Relaxed crystal structures

SrHgCd2 (Cmcm), relaxed in r2SCAN:
{"group": "Cmcm", "cell": {"a": 4.87, "b": 11.03, "c": 7.888}, "sites": [["Sr", "4c", 0, 0.0762, 0.25], ["Hg", "4c", 0, 0.7803, 0.25], ["Cd", "8f", 0, 0.371, 0.0597]]}

Sr16Hg16Cd32O (C2/m), no spin, relaxed in r2SCAN:
{"group": "C2/m", "cell": {"a": 15.933, "b": 19.177, "c": 13.877, "beta": 126.53}, "sites": [["O", "2a", 0, 0, 0], ["Sr", "4i", 0.9177, 0, 0.5642], ["Sr", "4i", 0.4176, 0, 0.5821], ["Sr", "8j", 0.9073, 0.2517, 0.5716], ["Sr", "8j", 0.1415, 0.1053, 0.064], ["Sr", "8j", 0.1632, 0.3726, 0.0772], ["Hg", "4i", 0.2912, 0, 0.2923], ["Hg", "4i", 0.7624, 0, 0.2775], ["Hg", "8j", 0.2571, 0.2448, 0.2748], ["Hg", "8j", 0.0244, 0.1286, 0.7761], ["Hg", "8j", 0.0136, 0.374, 0.7828], ["Cd", "4i", 0.9378, 0, 0.8048], ["Cd", "4i", 0.4664, 0, 0.8733], ["Cd", "8j", 0.9711, 0.2455, 0.8747], ["Cd", "8j", 0.2119, 0.1206, 0.3681], ["Cd", "8j", 0.2159, 0.3756, 0.3714], ["Cd", "4i", 0.1552, 0, 0.8612], ["Cd", "4i", 0.6566, 0, 0.8799], ["Cd", "8j", 0.1615, 0.2557, 0.8708], ["Cd", "8j", 0.407, 0.1293, 0.368], ["Cd", "8j", 0.4028, 0.3692, 0.3725]]}
